Relaxed structures from a DFT study of BCl2 adsorbed on Mo(110) precovered with 23.2 B per nm²

They can include metastable forms and reference structures, such as a clean host or a free molecule. Learned potentials proposed many of the starting structures, and made any amorphous part.

A slab (B27Cl2Mo64), relaxed in rev-vdW-DF2 with the first 32 atoms held:
93
Lattice="10.9074 0 0 -3.6358 10.2836 0 0 0 25" pbc="T T F"
Mo 0 0 6
Mo 2.727 0 6
Mo 5.454 0 6
Mo 8.181 0 6
Mo -0.909 2.571 6
Mo 1.818 2.571 6
Mo 4.545 2.571 6
Mo 7.272 2.571 6
Mo -1.818 5.142 6
Mo 0.909 5.142 6
Mo 3.636 5.142 6
Mo 6.363 5.142 6
Mo -2.727 7.713 6
Mo 0 7.713 6
Mo 2.727 7.713 6
Mo 5.454 7.713 6
Mo 0.909 1.285 8.226
Mo 3.636 1.285 8.226
Mo 6.363 1.285 8.226
Mo 9.089 1.285 8.226
Mo 0 3.856 8.226
Mo 2.727 3.856 8.226
Mo 5.454 3.856 8.226
Mo 8.181 3.856 8.226
Mo -0.909 6.427 8.226
Mo 1.818 6.427 8.226
Mo 4.545 6.427 8.226
Mo 7.272 6.427 8.226
Mo -1.818 8.998 8.226
Mo 0.909 8.998 8.226
Mo 3.636 8.998 8.226
Mo 6.363 8.998 8.226
Mo 4.555 2.592 10.318
Mo 6.346 5.125 10.319
Mo -2.71 7.729 10.319
Mo -0.918 10.263 10.319
Mo 10.89 0.013 10.527
Mo 1.753 2.599 10.473
Mo 7.285 2.561 10.529
Mo -1.769 5.093 10.468
Mo 0.891 5.121 10.538
Mo 3.579 5.182 10.479
Mo 0.056 7.673 10.482
Mo 2.741 7.737 10.537
Mo 5.406 7.765 10.472
Mo 1.88 10.254 10.467
Mo 8.19 0.012 10.601
Mo 9.99 2.558 10.601
Mo 3.634 1.286 12.285
Mo 7.274 6.432 12.283
Mo 5.296 3.968 12.518
Mo -1.69 8.908 12.499
Mo 1.011 1.187 12.829
Mo 6.258 1.38 12.809
Mo 2.762 3.691 12.796
Mo 8.052 3.922 12.814
Mo -1.05 6.432 12.814
Mo 1.868 6.396 12.788
Mo 4.711 6.451 12.793
Mo 6.489 8.934 12.829
Mo 0.856 9.13 12.813
Mo -0.028 3.831 12.88
Mo 3.652 9.033 12.881
Mo 9.085 1.288 12.967
B 2.707 0.112 14.073
B 4.562 2.452 14.067
B 6.478 5.172 14.059
B 8.068 7.695 14.073
B 0.503 7.357 14.245
B 6.3 3.249 14.32
B -2.664 9.596 14.339
B 4.38 0.704 14.404
B 2.893 1.86 14.408
B 3.138 5.493 14.385
B 8.066 5.92 14.403
B 6.481 6.939 14.405
B 10.511 0.28 14.531
B 7.663 2.292 14.533
B 1.418 2.839 14.53
B 1.613 4.648 14.536
B -1.438 4.852 14.513
B 0.242 5.651 14.495
B 3.43 7.209 14.548
B 5.065 7.999 14.533
B 2.026 8.171 14.489
B 2.218 10.02 14.512
B 7.467 0.474 14.577
B -0.201 2.099 14.575
B 9.313 3.085 14.576
B 5.225 9.773 14.575
B 3.157 5.592 16.11
Cl 4.535 4.693 16.776
Cl 2.059 6.3 17.29

A slab (B27Cl2Mo64), relaxed in rev-vdW-DF2 with the first 32 atoms held:
93
Lattice="10.9074 0 0 -3.6358 10.2836 0 0 0 25" pbc="T T F"
Mo 0 0 6
Mo 2.727 0 6
Mo 5.454 0 6
Mo 8.181 0 6
Mo -0.909 2.571 6
Mo 1.818 2.571 6
Mo 4.545 2.571 6
Mo 7.272 2.571 6
Mo -1.818 5.142 6
Mo 0.909 5.142 6
Mo 3.636 5.142 6
Mo 6.363 5.142 6
Mo -2.727 7.713 6
Mo 0 7.713 6
Mo 2.727 7.713 6
Mo 5.454 7.713 6
Mo 0.909 1.285 8.226
Mo 3.636 1.285 8.226
Mo 6.363 1.285 8.226
Mo 9.089 1.285 8.226
Mo 0 3.856 8.226
Mo 2.727 3.856 8.226
Mo 5.454 3.856 8.226
Mo 8.181 3.856 8.226
Mo -0.909 6.427 8.226
Mo 1.818 6.427 8.226
Mo 4.545 6.427 8.226
Mo 7.272 6.427 8.226
Mo -1.818 8.998 8.226
Mo 0.909 8.998 8.226
Mo 3.636 8.998 8.226
Mo 6.363 8.998 8.226
Mo 4.555 2.592 10.319
Mo 6.346 5.125 10.319
Mo -2.71 7.729 10.319
Mo -0.918 10.263 10.319
Mo 10.89 0.012 10.527
Mo 1.752 2.599 10.473
Mo 7.285 2.561 10.529
Mo -1.769 5.093 10.467
Mo 0.891 5.121 10.538
Mo 3.579 5.182 10.479
Mo 0.056 7.673 10.482
Mo 2.741 7.737 10.537
Mo 5.406 7.765 10.472
Mo 1.88 10.254 10.467
Mo 8.19 0.012 10.601
Mo 9.99 2.558 10.601
Mo 3.633 1.284 12.285
Mo 7.272 6.43 12.284
Mo 5.296 3.968 12.517
Mo -1.689 8.908 12.499
Mo 1.012 1.187 12.829
Mo 6.258 1.383 12.811
Mo 2.76 3.691 12.794
Mo 8.054 3.923 12.812
Mo -1.05 6.432 12.812
Mo 1.865 6.395 12.787
Mo 4.711 6.451 12.793
Mo 6.489 8.934 12.829
Mo 0.857 9.13 12.813
Mo -0.029 3.83 12.88
Mo 3.651 9.034 12.88
Mo 9.085 1.289 12.968
B 2.707 0.113 14.073
B 4.559 2.453 14.063
B 6.478 5.169 14.062
B 8.068 7.695 14.072
B 0.501 7.358 14.244
B 6.304 3.255 14.32
B -2.664 9.596 14.339
B 4.38 0.706 14.404
B 2.892 1.86 14.407
B 3.139 5.494 14.383
B 8.066 5.92 14.404
B 6.482 6.938 14.406
B 10.511 0.28 14.531
B 7.664 2.294 14.533
B 1.418 2.841 14.531
B 1.615 4.649 14.539
B -1.437 4.853 14.513
B 0.242 5.651 14.493
B 3.429 7.211 14.542
B 5.066 8 14.531
B 2.025 8.171 14.492
B 2.218 10.021 14.513
B 7.467 0.475 14.576
B -0.201 2.1 14.575
B 9.313 3.086 14.576
B 5.225 9.773 14.575
B 3.117 5.536 16.11
Cl 4.468 4.599 16.779
Cl 2.04 6.28 17.288

A slab (B27Cl2Mo64), relaxed in rev-vdW-DF2 with the first 32 atoms held:
93
Lattice="10.9074 0 0 -3.6358 10.2836 0 0 0 25" pbc="T T F"
Mo 0 0 6
Mo 2.727 0 6
Mo 5.454 0 6
Mo 8.181 0 6
Mo -0.909 2.571 6
Mo 1.818 2.571 6
Mo 4.545 2.571 6
Mo 7.272 2.571 6
Mo -1.818 5.142 6
Mo 0.909 5.142 6
Mo 3.636 5.142 6
Mo 6.363 5.142 6
Mo -2.727 7.713 6
Mo 0 7.713 6
Mo 2.727 7.713 6
Mo 5.454 7.713 6
Mo 0.909 1.285 8.226
Mo 3.636 1.285 8.226
Mo 6.363 1.285 8.226
Mo 9.089 1.285 8.226
Mo 0 3.856 8.226
Mo 2.727 3.856 8.226
Mo 5.454 3.856 8.226
Mo 8.181 3.856 8.226
Mo -0.909 6.427 8.226
Mo 1.818 6.427 8.226
Mo 4.545 6.427 8.226
Mo 7.272 6.427 8.226
Mo -1.818 8.998 8.226
Mo 0.909 8.998 8.226
Mo 3.636 8.998 8.226
Mo 6.363 8.998 8.226
Mo 4.557 2.59 10.32
Mo 6.348 5.122 10.319
Mo -2.712 7.73 10.314
Mo -0.922 10.264 10.317
Mo 10.892 0.01 10.522
Mo 1.751 2.602 10.466
Mo 7.287 2.558 10.531
Mo -1.768 5.083 10.467
Mo 3.578 5.181 10.484
Mo 0.06 7.68 10.472
Mo 5.405 7.76 10.469
Mo 1.888 10.257 10.469
Mo 8.19 0.01 10.602
Mo 9.993 2.555 10.591
Mo 0.895 5.124 10.553
Mo 2.744 7.727 10.557
Mo 3.641 1.282 12.284
Mo 7.267 6.423 12.276
Mo 5.333 3.952 12.503
Mo -1.68 8.902 12.488
Mo 1.008 1.192 12.807
Mo 6.263 1.383 12.832
Mo 2.784 3.712 12.777
Mo 8.053 3.921 12.838
Mo -1.064 6.419 12.771
Mo 4.678 6.414 12.819
Mo 1.78 6.479 12.808
Mo 6.489 8.936 12.818
Mo 0.855 9.153 12.803
Mo 9.098 1.285 12.949
Mo 3.654 9.015 12.9
Mo -0.024 3.84 12.959
B 8.063 7.702 14.049
B 2.704 0.108 14.068
B 4.57 2.455 14.074
B 6.481 5.17 14.073
B 6.3 3.256 14.345
B 3.147 5.482 14.281
B -2.654 9.6 14.326
B 4.379 0.705 14.403
B 2.9 1.856 14.414
B 8.063 5.946 14.393
B 6.476 6.947 14.397
B 0.377 7.427 14.419
B 10.517 0.281 14.541
B 7.678 2.293 14.547
B 1.443 2.817 14.514
B 1.681 4.638 14.497
B 0.251 5.577 14.457
B 3.407 7.184 14.536
B 5.071 7.999 14.522
B 2.05 8.195 14.479
B 2.22 10.005 14.529
B 7.477 0.475 14.582
B -0.195 2.083 14.585
B 9.315 3.068 14.577
B -1.417 4.908 14.63
B 5.234 9.776 14.577
B -0.491 5.586 16.036
Cl -0.459 7.584 16.177
Cl -0.256 4.818 17.575

A slab (B27Cl2Mo64), relaxed in rev-vdW-DF2 with the first 32 atoms held:
93
Lattice="10.9074 0 0 -3.6358 10.2836 0 0 0 25" pbc="T T F"
Mo 0 0 6
Mo 2.727 0 6
Mo 5.454 0 6
Mo 8.181 0 6
Mo -0.909 2.571 6
Mo 1.818 2.571 6
Mo 4.545 2.571 6
Mo 7.272 2.571 6
Mo -1.818 5.142 6
Mo 0.909 5.142 6
Mo 3.636 5.142 6
Mo 6.363 5.142 6
Mo -2.727 7.713 6
Mo 0 7.713 6
Mo 2.727 7.713 6
Mo 5.454 7.713 6
Mo 0.909 1.285 8.226
Mo 3.636 1.285 8.226
Mo 6.363 1.285 8.226
Mo 9.089 1.285 8.226
Mo 0 3.856 8.226
Mo 2.727 3.856 8.226
Mo 5.454 3.856 8.226
Mo 8.181 3.856 8.226
Mo -0.909 6.427 8.226
Mo 1.818 6.427 8.226
Mo 4.545 6.427 8.226
Mo 7.272 6.427 8.226
Mo -1.818 8.998 8.226
Mo 0.909 8.998 8.226
Mo 3.636 8.998 8.226
Mo 6.363 8.998 8.226
Mo 4.557 2.591 10.321
Mo 6.346 5.13 10.323
Mo -2.709 7.729 10.32
Mo -0.917 10.26 10.318
Mo 10.894 0.012 10.523
Mo 1.754 2.598 10.476
Mo 7.285 2.563 10.527
Mo -1.77 5.09 10.47
Mo 0.892 5.112 10.533
Mo 3.586 5.176 10.476
Mo 0.045 7.674 10.47
Mo 2.745 7.74 10.541
Mo 5.402 7.766 10.469
Mo 1.887 10.253 10.477
Mo 8.191 0.014 10.596
Mo 9.988 2.557 10.602
Mo 3.64 1.281 12.279
Mo 7.272 6.433 12.287
Mo 5.317 3.947 12.507
Mo -1.677 8.906 12.506
Mo 1.794 6.396 12.673
Mo 1.012 1.182 12.823
Mo 6.258 1.391 12.823
Mo 2.781 3.712 12.831
Mo 8.049 3.923 12.809
Mo -1.066 6.436 12.824
Mo 4.692 6.429 12.806
Mo 6.483 8.947 12.791
Mo 0.869 9.12 12.816
Mo 9.096 1.295 12.943
Mo -0.011 3.848 12.918
Mo 3.622 9.034 12.977
B 2.713 0.112 14.065
B 4.559 2.456 14.068
B 6.476 5.162 14.073
B 8.056 7.712 14.078
B 6.305 3.266 14.341
B 3.12 5.507 14.254
B 0.504 7.373 14.257
B -2.681 9.585 14.335
B 4.377 0.71 14.386
B 2.889 1.856 14.397
B 8.06 5.927 14.405
B 6.476 6.939 14.414
B 10.507 0.284 14.543
B 7.672 2.297 14.538
B 1.417 2.832 14.511
B 1.62 4.692 14.524
B -1.442 4.863 14.51
B 0.247 5.676 14.514
B 3.374 7.189 14.459
B 5.088 8.002 14.483
B 7.487 0.497 14.554
B -0.201 2.1 14.574
B 9.316 3.091 14.572
B 2.004 8.218 14.613
B 5.241 9.789 14.56
B 2.195 10 14.643
B 1.998 9.094 16.267
Cl 0.414 9.205 17.074
Cl 3.383 8.921 17.358

A slab (B27Cl2Mo64), relaxed in rev-vdW-DF2 with the first 32 atoms held:
93
Lattice="10.9074 0 0 -3.6358 10.2836 0 0 0 25" pbc="T T F"
Mo 0 0 6
Mo 2.727 0 6
Mo 5.454 0 6
Mo 8.181 0 6
Mo -0.909 2.571 6
Mo 1.818 2.571 6
Mo 4.545 2.571 6
Mo 7.272 2.571 6
Mo -1.818 5.142 6
Mo 0.909 5.142 6
Mo 3.636 5.142 6
Mo 6.363 5.142 6
Mo -2.727 7.713 6
Mo 0 7.713 6
Mo 2.727 7.713 6
Mo 5.454 7.713 6
Mo 0.909 1.285 8.226
Mo 3.636 1.285 8.226
Mo 6.363 1.285 8.226
Mo 9.089 1.285 8.226
Mo 0 3.856 8.226
Mo 2.727 3.856 8.226
Mo 5.454 3.856 8.226
Mo 8.181 3.856 8.226
Mo -0.909 6.427 8.226
Mo 1.818 6.427 8.226
Mo 4.545 6.427 8.226
Mo 7.272 6.427 8.226
Mo -1.818 8.998 8.226
Mo 0.909 8.998 8.226
Mo 3.636 8.998 8.226
Mo 6.363 8.998 8.226
Mo 4.556 2.592 10.313
Mo 6.347 5.127 10.321
Mo -2.71 7.723 10.319
Mo -0.927 10.264 10.32
Mo 10.895 0.007 10.525
Mo 1.748 2.601 10.487
Mo 7.29 2.559 10.518
Mo -1.764 5.093 10.469
Mo 0.889 5.115 10.536
Mo 3.586 5.177 10.477
Mo 0.048 7.681 10.476
Mo 2.746 7.74 10.533
Mo 5.403 7.761 10.473
Mo 1.885 10.255 10.476
Mo 8.19 0.016 10.599
Mo 9.995 2.555 10.604
Mo 3.647 1.296 12.268
Mo 7.276 6.427 12.29
Mo 5.322 3.951 12.495
Mo -1.684 8.913 12.506
Mo 1.829 6.441 12.669
Mo 6.262 1.385 12.826
Mo 2.792 3.736 12.809
Mo 8.055 3.906 12.785
Mo -1.044 6.429 12.817
Mo 4.693 6.414 12.828
Mo 6.484 8.933 12.785
Mo 0.856 9.134 12.828
Mo 1.019 1.196 12.891
Mo 9.076 1.267 12.935
Mo 3.645 9.002 12.916
Mo 0.004 3.816 12.977
B 2.746 0.115 14.037
B 4.569 2.46 14.065
B 6.484 5.145 14.073
B 8.061 7.705 14.084
B 6.309 3.267 14.333
B 3.119 5.499 14.278
B 0.52 7.349 14.268
B -2.697 9.564 14.326
B 4.394 0.712 14.391
B 2.907 1.856 14.376
B 8.064 5.919 14.415
B 6.478 6.927 14.406
B 10.495 0.27 14.535
B 7.672 2.291 14.535
B 9.291 3.067 14.54
B 1.631 4.671 14.536
B -1.46 4.85 14.482
B 0.268 5.665 14.491
B 3.388 7.186 14.521
B 5.081 7.993 14.506
B 2.017 8.168 14.528
B 2.226 10.021 14.509
B 7.476 0.47 14.572
B 1.427 2.827 14.628
B 5.232 9.761 14.571
B -0.21 2.073 14.65
B 0.713 2.464 16.285
Cl 1.451 1.123 17.193
Cl 0.02 3.736 17.311
